Relaxed surfaces of Hf5Zn4 (I4/mmm)

Miller indices refer to the conventional cell with roughly a = 3.3 Å, c = 31.0 Å. A slab's termination, or an adsorbate's site, needn't be the most stable one. Unless it was free, the lattice is the bulk crystal's, which may come from another functional.

A (001) slab (5 Hf and 4 Zn atoms), relaxed in r2SCAN with the first 3 atoms held:
9
Lattice="3.2737 0 0 0 3.2737 0 0 0 28.604" pbc="T T F"
Hf 1.637 1.637 12.436
Zn 0 0 14.078
Hf 1.637 1.637 15.735
Zn 0 0 7.459
Hf 1.637 1.637 9.055
Zn 0 0 10.761
Zn 0 0 17.367
Hf 1.637 1.637 19.078
Hf 0 0 20.998

A (001) slab (5 Hf and 4 Zn atoms), relaxed in r2SCAN with the first 3 atoms held:
9
Lattice="3.2737 0 0 0 3.2737 0 0 0 28.6951" pbc="T T F"
Zn 1.637 1.637 12.436
Hf 0 0 14.169
Hf 1.637 1.637 16.168
Hf 0 0 7.553
Zn 1.637 1.637 9.111
Hf 0 0 10.804
Zn 0 0 17.956
Hf 1.637 1.637 19.678
Zn 0 0 21.279

A (101) slab (20 Hf and 16 Zn atoms), relaxed in r2SCAN:
36
Lattice="3.2737 0 0 -1.6369 15.4244 0 0 0 27.6723" pbc="T T F"
Zn 1.637 1.583 7.433
Zn 1.637 4.77 7.848
Hf 1.637 8.503 8.358
Hf 1.637 11.729 8.691
Hf 1.637 15.175 8.922
Hf 0 2.95 9.193
Hf 0 6.319 9.603
Zn 0 9.979 10.137
Zn 0 13.286 10.304
Zn 1.637 1.164 10.736
Zn 1.637 4.389 11.082
Hf 1.637 8.077 11.54
Hf 1.637 11.487 11.878
Hf 1.637 14.729 12.179
Hf 0 2.585 12.565
Hf 0 5.918 12.939
Zn 0 9.661 13.275
Zn 0 12.957 13.672
Zn 1.637 0.73 14.001
Zn 1.637 4.026 14.397
Hf 1.637 7.769 14.733
Hf 1.637 11.103 15.107
Hf 1.637 14.383 15.493
Hf 0 2.2 15.794
Hf 0 5.61 16.133
Zn 0 9.299 16.59
Zn 0 12.524 16.937
Zn 1.637 0.402 17.368
Zn 1.637 3.709 17.535
Hf 1.637 7.369 18.069
Hf 1.637 10.737 18.479
Hf 1.637 13.936 18.751
Hf 0 1.958 18.981
Hf 0 5.184 19.314
Zn 0 8.917 19.825
Zn 0 12.105 20.239

A (109) slab (25 Hf and 20 Zn atoms), relaxed in r2SCAN:
45
Lattice="3.2737 0 0 -1.6369 21.2663 0 0 0 24.6888" pbc="T T F"
Zn 0 9.909 7.455
Hf 1.637 12.23 7.519
Zn 0 14.519 7.493
Zn 0 5.34 7.646
Hf 1.637 7.627 7.576
Hf 1.637 16.994 7.647
Zn 0 0.738 7.666
Hf 1.637 3.035 7.72
Hf 0 19.579 7.837
Hf 1.637 10.05 9.83
Zn 0 12.389 9.838
Zn 0 7.712 9.89
Hf 1.637 14.786 9.898
Hf 1.637 0.708 10.007
Zn 0 3.041 10.037
Hf 1.637 5.383 9.988
Hf 0 17.336 10.178
Zn 1.637 19.676 10.169
Zn 0 10.08 12.131
Hf 1.637 7.76 12.222
Hf 1.637 12.468 12.235
Zn 0 0.814 12.343
Hf 1.637 3.124 12.344
Zn 0 5.434 12.346
Hf 0 15.046 12.454
Hf 0 19.755 12.467
Zn 1.637 17.435 12.558
Zn 0 7.838 14.52
Hf 1.637 10.179 14.51
Hf 1.637 0.865 14.701
Zn 0 3.207 14.652
Hf 1.637 5.54 14.682
Hf 0 12.729 14.791
Zn 1.637 19.803 14.798
Zn 1.637 15.126 14.851
Hf 0 17.465 14.859
Hf 1.637 7.936 16.852
Zn 0 0.909 17.042
Hf 1.637 3.213 16.969
Zn 0 5.51 17.023
Hf 0 10.52 17.042
Hf 0 19.887 17.112
Zn 1.637 12.995 17.196
Hf 0 15.284 17.17
Zn 1.637 17.606 17.234

A (110) slab (25 Hf and 20 Zn atoms), relaxed in r2SCAN:
45
Lattice="4.6297 0 0 -2.3149 15.3373 0 0 0 24.2594" pbc="T T F"
Zn 2.315 1.639 7.416
Zn 2.315 4.901 7.368
Zn 0 10.436 7.368
Zn 0 13.699 7.416
Hf 0 0 7.482
Hf 0 3.262 7.55
Hf 2.315 12.075 7.55
Hf 0 6.547 7.672
Hf 2.315 8.79 7.672
Hf 2.315 0 9.769
Zn 0 1.629 9.828
Hf 2.315 3.303 9.791
Hf 2.315 6.663 9.777
Hf 0 8.675 9.777
Hf 0 12.035 9.791
Zn 2.315 13.708 9.828
Zn 0 4.925 9.893
Zn 2.315 10.412 9.893
Hf 0 0 12.13
Zn 2.315 1.625 12.13
Hf 0 3.28 12.13
Zn 2.315 4.951 12.13
Hf 0 6.69 12.13
Hf 2.315 8.647 12.13
Zn 0 10.387 12.13
Hf 2.315 12.058 12.13
Zn 0 13.713 12.13
Zn 0 1.629 14.431
Zn 0 4.925 14.366
Zn 2.315 10.412 14.366
Zn 2.315 13.708 14.431
Hf 2.315 0 14.491
Hf 2.315 3.303 14.468
Hf 2.315 6.663 14.483
Hf 0 8.675 14.483
Hf 0 12.035 14.468
Hf 0 6.547 16.587
Hf 2.315 8.79 16.587
Hf 0 3.262 16.709
Hf 2.315 12.075 16.709
Hf 0 0 16.778
Zn 2.315 1.639 16.844
Zn 0 13.699 16.844
Zn 2.315 4.901 16.891
Zn 0 10.436 16.891

A (107) slab (20 Hf and 16 Zn atoms), relaxed in r2SCAN with the first 14 atoms held:
36
Lattice="3.2737 0 0 -1.6369 19.1447 0 0 0 25.1709" pbc="T T F"
Hf 0 15.313 10.728
Hf 1.637 12.732 10.843
Zn 0 10.363 11.117
Hf 1.637 8.073 11.449
Zn 0 5.766 11.769
Hf 1.637 3.47 12.097
Zn 0 1.175 12.426
Hf 0 18.013 12.745
Zn 1.637 15.722 13.077
Hf 0 13.354 13.351
Hf 1.637 10.773 13.466
Zn 0 8.404 13.74
Hf 1.637 6.113 14.072
Zn 0 3.806 14.391
Hf 1.637 2.702 7.708
Zn 0 0.482 7.756
Hf 0 17.265 8.165
Hf 1.637 14.664 8.279
Zn 0 12.235 8.479
Hf 1.637 9.983 8.816
Zn 0 7.718 9.112
Hf 1.637 5.486 9.41
Zn 0 3.159 9.869
Hf 1.637 0.777 10.123
Zn 1.637 17.634 10.476
Hf 1.637 1.521 14.724
Zn 1.637 18.331 14.985
Hf 0 16.014 15.437
Zn 1.637 13.805 15.794
Hf 0 11.367 15.924
Hf 1.637 8.767 16.027
Zn 0 6.391 16.398
Hf 1.637 4.12 16.676
Zn 0 1.831 17.083
Hf 0 18.667 17.216
Zn 1.637 16.34 17.651

A (100) slab (35 Hf and 28 Zn atoms), relaxed in r2SCAN:
63
Lattice="3.2737 0 0 0 30.6747 0 0 0 24.8211" pbc="T T F"
Zn 0 13.683 7.29
Zn 0 16.991 7.29
Zn 0 10.419 7.448
Zn 0 20.256 7.448
Hf 0 0 7.649
Hf 0 6.718 7.634
Hf 0 23.957 7.634
Hf 0 3.362 7.665
Hf 0 27.313 7.665
Hf 1.637 15.337 8.876
Hf 1.637 12.136 8.953
Hf 1.637 18.538 8.953
Hf 1.637 8.76 9.09
Hf 1.637 21.914 9.09
Zn 1.637 1.677 9.166
Zn 1.637 5.028 9.197
Zn 1.637 25.647 9.197
Zn 1.637 28.998 9.166
Zn 0 10.556 10.731
Zn 0 13.772 10.657
Zn 0 16.902 10.657
Zn 0 20.119 10.731
Hf 0 0 10.807
Hf 0 3.358 10.818
Hf 0 6.802 10.808
Hf 0 23.873 10.808
Hf 0 27.316 10.818
Zn 1.637 1.666 12.411
Zn 1.637 5.053 12.411
Hf 1.637 8.83 12.411
Hf 1.637 12.174 12.411
Hf 1.637 15.337 12.411
Hf 1.637 18.501 12.411
Hf 1.637 21.845 12.411
Zn 1.637 25.622 12.411
Zn 1.637 29.009 12.411
Hf 0 0 14.014
Hf 0 3.358 14.003
Hf 0 6.802 14.013
Hf 0 23.873 14.013
Hf 0 27.316 14.003
Zn 0 10.556 14.09
Zn 0 20.119 14.09
Zn 0 13.772 14.164
Zn 0 16.902 14.164
Zn 1.637 5.028 15.624
Zn 1.637 25.647 15.624
Zn 1.637 1.677 15.655
Hf 1.637 8.76 15.731
Hf 1.637 21.914 15.731
Zn 1.637 28.998 15.655
Hf 1.637 12.136 15.868
Hf 1.637 15.337 15.945
Hf 1.637 18.538 15.868
Hf 0 0 17.173
Hf 0 3.362 17.156
Hf 0 6.718 17.187
Hf 0 23.957 17.187
Hf 0 27.313 17.156
Zn 0 10.419 17.373
Zn 0 20.256 17.373
Zn 0 13.683 17.531
Zn 0 16.991 17.531
